Relaxed crystal structures

Sr4Nb5O15 (C2/m), relaxed in r2SCAN+rVV10:
{"group": "C2/m", "cell": {"a": 16.948, "b": 5.653, "c": 6.926, "beta": 105.77}, "sites": [["Sr", "4i", 0.1971, 0, 0.3014], ["Sr", "4i", 0.4022, 0, 0.1078], ["Nb", "2a", 0, 0, 0], ["Nb", "4i", 0.1984, 0, 0.7962], ["Nb", "4i", 0.4021, 0, 0.6006], ["O", "2d", 0, 0.5, 0.5], ["O", "4e", 0.25, 0.25, 0], ["O", "4i", 0.1023, 0, 0.9077], ["O", "4i", 0.3008, 0, 0.7042], ["O", "8j", 0.0514, 0.256, 0.1923], ["O", "8j", 0.155, 0.2561, 0.6008]]}

SrCaTiNbO6 (F-43m), relaxed in r2SCAN+rVV10:
{"group": "F-43m", "cell": {"a": 7.881}, "sites": [["Sr", "4a", 0, 0, 0], ["Ca", "4b", 0.5, 0.5, 0.5], ["Ti", "4c", 0.25, 0.25, 0.25], ["Nb", "4d", 0.75, 0.75, 0.75], ["O", "24g", 0.0019, 0.25, 0.25]]}

Sr2Nb5O9 (P4/mmm), relaxed in r2SCAN+rVV10:
{"group": "P4/mmm", "cell": {"a": 4.141, "c": 12.001}, "sites": [["Sr", "2g", 0, 0, 0.1697], ["Nb", "1c", 0.5, 0.5, 0], ["Nb", "2e", 0, 0.5, 0.5], ["Nb", "2h", 0.5, 0.5, 0.3352], ["O", "1b", 0, 0, 0.5], ["O", "2f", 0, 0.5, 0], ["O", "2h", 0.5, 0.5, 0.1615], ["O", "4i", 0, 0.5, 0.3221]]}

Na2Nb5O9 (P4/mmm), no spin, relaxed in r2SCAN+rVV10:
{"group": "P4/mmm", "cell": {"a": 4.075, "c": 12.148}, "sites": [["Na", "2g", 0, 0, 0.1447], ["Nb", "1c", 0.5, 0.5, 0], ["Nb", "2e", 0, 0.5, 0.5], ["Nb", "2h", 0.5, 0.5, 0.3231], ["O", "1b", 0, 0, 0.5], ["O", "2f", 0, 0.5, 0], ["O", "2h", 0.5, 0.5, 0.1605], ["O", "4i", 0, 0.5, 0.3254]]}

Li2Sr2Nb3O10 (I4/mmm), relaxed in r2SCAN+rVV10:
{"group": "I4/mmm", "cell": {"a": 3.98, "c": 25.868}, "sites": [["Li", "4d", 0, 0.5, 0.25], ["Sr", "4e", 0, 0, 0.4177], ["Nb", "2a", 0, 0, 0], ["Nb", "4e", 0, 0, 0.1596], ["O", "4c", 0, 0.5, 0], ["O", "4e", 0, 0, 0.0762], ["O", "4e", 0, 0, 0.2313], ["O", "8g", 0, 0.5, 0.15]]}

RbSrNb2O6 (P4/mmm), relaxed in r2SCAN+rVV10:
{"group": "P4/mmm", "cell": {"a": 5.701, "c": 4.015}, "sites": [["Rb", "1a", 0, 0, 0], ["Sr", "1c", 0.5, 0.5, 0], ["Nb", "2e", 0, 0.5, 0.5], ["O", "2f", 0, 0.5, 0], ["O", "4k", 0.2591, 0.2591, 0.5]]}

Sr2YbNbO6 (P21/c), relaxed in r2SCAN+rVV10:
{"group": "P2_1/c", "cell": {"a": 5.771, "b": 5.814, "c": 9.983, "beta": 125.11}, "sites": [["Sr", "4e", 0.257, 0.0336, 0.7498], ["Yb", "2a", 0, 0, 0], ["Nb", "2d", 0.5, 0, 0.5], ["O", "4e", 0.1855, 0.022, 0.2629], ["O", "4e", 0.2656, 0.7021, 0.0389], ["O", "4e", 0.3439, 0.2253, 0.0432]]}

BaSrZrNbO6 (F-43m), relaxed in r2SCAN+rVV10:
{"group": "F-43m", "cell": {"a": 8.223}, "sites": [["Ba", "4a", 0, 0, 0], ["Sr", "4b", 0.5, 0.5, 0.5], ["Zr", "4c", 0.25, 0.25, 0.25], ["Nb", "4d", 0.75, 0.75, 0.75], ["O", "24g", 0.5046, 0.25, 0.25]]}

Sr2NbMoO6 (C2/m), relaxed in r2SCAN+rVV10:
{"group": "C2/m", "cell": {"a": 9.804, "b": 5.655, "c": 5.7, "beta": 125.49}, "sites": [["Sr", "4i", 0.2497, 0, 0.7531], ["Nb", "2a", 0, 0, 0], ["Mo", "2d", 0, 0.5, 0.5], ["O", "4i", 0.2458, 0, 0.3012], ["O", "8j", 0.0291, 0.2467, 0.7837]]}

Sr2NbMoO6 (C2/m), no spin, relaxed in r2SCAN+rVV10:
{"group": "C2/m", "cell": {"a": 9.775, "b": 5.641, "c": 5.66, "beta": 125.41}, "sites": [["Sr", "4i", 0.2497, 0, 0.7506], ["Nb", "2a", 0, 0, 0], ["Mo", "2d", 0, 0.5, 0.5], ["O", "4i", 0.2505, 0, 0.281], ["O", "8j", 0.0155, 0.2503, 0.7653]]}

SrNbO3 (Pnma), relaxed in r2SCAN+rVV10:
{"group": "Pnma", "cell": {"a": 5.671, "b": 8.062, "c": 5.677}, "sites": [["Sr", "4c", 0.0126, 0.25, 0.5003], ["Nb", "4a", 0, 0, 0], ["O", "4c", 0.4965, 0.25, 0.4673], ["O", "8d", 0.2228, 0.5165, 0.2773]]}

NaSrMo2O6 (P4/mmm), no spin, relaxed in r2SCAN+rVV10:
{"group": "P4/mmm", "cell": {"a": 5.528, "c": 3.918}, "sites": [["Na", "1a", 0, 0, 0], ["Sr", "1c", 0.5, 0.5, 0], ["Mo", "2e", 0, 0.5, 0.5], ["O", "2f", 0, 0.5, 0], ["O", "4k", 0.2532, 0.2532, 0.5]]}

SrZrO3 (Pnma), no spin, relaxed in r2SCAN+rVV10:
{"group": "Pnma", "cell": {"a": 5.823, "b": 8.186, "c": 5.78}, "sites": [["Sr", "4c", 0.0309, 0.25, 0.4933], ["Zr", "4a", 0, 0, 0], ["O", "4c", 0.4813, 0.25, 0.5754], ["O", "8d", 0.286, 0.0397, 0.2138]]}

Li2Sr2Nb3O10 (I4/mmm), relaxed in r2SCAN:
{"group": "I4/mmm", "cell": {"a": 3.987, "c": 26.102}, "sites": [["Li", "4d", 0, 0.5, 0.25], ["Sr", "4e", 0, 0, 0.4184], ["Nb", "2a", 0, 0, 0], ["Nb", "4e", 0, 0, 0.1587], ["O", "4c", 0, 0.5, 0], ["O", "4e", 0, 0, 0.0755], ["O", "4e", 0, 0, 0.2298], ["O", "8g", 0, 0.5, 0.1489]]}
